Relaxed crystal structures

LiCa2Zn2P3 (P63/mmc), relaxed in HSE06:
{"group": "P6_3/mmc", "cell": {"a": 4.104, "c": 21.106}, "sites": [["Li", "2c", "1/3", "2/3", 0.25], ["Ca", "4e", 0, 0, 0.1598], ["Zn", "4f", "1/3", "2/3", 0.5432], ["P", "2d", "1/3", "2/3", 0.75], ["P", "4f", "1/3", "2/3", 0.0764]]}

ZnSiP2 (I-42d), relaxed in HSE06:
{"group": "I-42d", "cell": {"a": 5.404, "c": 10.46}, "sites": [["Zn", "4a", 0, 0, 0], ["Si", "4b", 0, 0, 0.5], ["P", "8d", 0.2699, 0.25, 0.125]]}

NaZnP (P4/nmm), relaxed in HSE06:
{"group": "P4/nmm", "origin": 2, "cell": {"a": 4.061, "c": 6.872}, "sites": [["Na", "2c", 0.25, 0.25, 0.6428], ["Zn", "2a", 0.75, 0.25, 0], ["P", "2c", 0.25, 0.25, 0.2117]]}

KZnP (P63/mmc), relaxed in HSE06:
{"group": "P6_3/mmc", "cell": {"a": 4.091, "c": 10.209}, "sites": [["K", "2a", 0, 0, 0], ["Zn", "2c", "1/3", "2/3", 0.25], ["P", "2d", "1/3", "2/3", 0.75]]}

K2BeZnP2 (Pmmn), relaxed in HSE06:
{"group": "Pmmn", "origin": 2, "cell": {"a": 3.907, "b": 10.292, "c": 6.782}, "sites": [["K", "4e", 0.25, 0.5009, 0.7459], ["Zn", "2a", 0.25, 0.25, 0.0837], ["Be", "2b", 0.25, 0.75, 0.4173], ["P", "2a", 0.25, 0.25, 0.4323], ["P", "2b", 0.25, 0.75, 0.1028]]}

NaZnP (Pnma), relaxed in HSE06:
{"group": "Pnma", "cell": {"a": 7.161, "b": 4.13, "c": 7.22}, "sites": [["Na", "4c", 0.009, 0.25, 0.6747], ["Zn", "4c", 0.1534, 0.25, 0.0776], ["P", "4c", 0.2954, 0.25, 0.3942]]}

NaZnP (P63/mmc), relaxed in HSE06:
{"group": "P6_3/mmc", "cell": {"a": 4.037, "c": 8.622}, "sites": [["Na", "2a", 0, 0, 0], ["Zn", "2c", "1/3", "2/3", 0.25], ["P", "2d", "1/3", "2/3", 0.75]]}

Na2CdZnP2 (Pmmn), relaxed in HSE06:
{"group": "Pmmn", "origin": 2, "cell": {"a": 4.169, "b": 8.538, "c": 7.321}, "sites": [["Na", "4e", 0.25, 0.4932, 0.7388], ["Cd", "2a", 0.25, 0.25, 0.0815], ["Zn", "2b", 0.25, 0.75, 0.4232], ["P", "2a", 0.25, 0.25, 0.4241], ["P", "2b", 0.25, 0.75, 0.1051]]}

K2MgZnP2 (Pmmn), relaxed in HSE06:
{"group": "Pmmn", "origin": 2, "cell": {"a": 4.204, "b": 10.186, "c": 7.342}, "sites": [["K", "4e", 0.25, 0.4953, 0.7397], ["Mg", "2a", 0.25, 0.25, 0.0806], ["Zn", "2b", 0.25, 0.75, 0.4193], ["P", "2a", 0.25, 0.25, 0.4217], ["P", "2b", 0.25, 0.75, 0.0964]]}

KMgP (P63/mmc), relaxed in HSE06:
{"group": "P6_3/mmc", "cell": {"a": 4.346, "c": 10.091}, "sites": [["K", "2a", 0, 0, 0], ["Mg", "2c", "1/3", "2/3", 0.25], ["P", "2d", "1/3", "2/3", 0.75]]}

Na2CdZnP2 (P21/m), relaxed in HSE06:
{"group": "P2_1/m", "cell": {"a": 7.288, "b": 4.246, "c": 7.515, "beta": 90.52}, "sites": [["Na", "2e", 0.0172, 0.25, 0.6677], ["Na", "2e", 0.5111, 0.25, 0.8199], ["Cd", "2e", 0.1583, 0.25, 0.0792], ["Zn", "2e", 0.6479, 0.25, 0.424], ["P", "2e", 0.299, 0.25, 0.4053], ["P", "2e", 0.7808, 0.25, 0.1202]]}

ZnSnP2 (I-42d), relaxed in HSE06:
{"group": "I-42d", "cell": {"a": 5.67, "c": 11.339}, "sites": [["Zn", "4a", 0, 0, 0], ["Sn", "4b", 0, 0, 0.5], ["P", "8d", 0.2324, 0.25, 0.125]]}
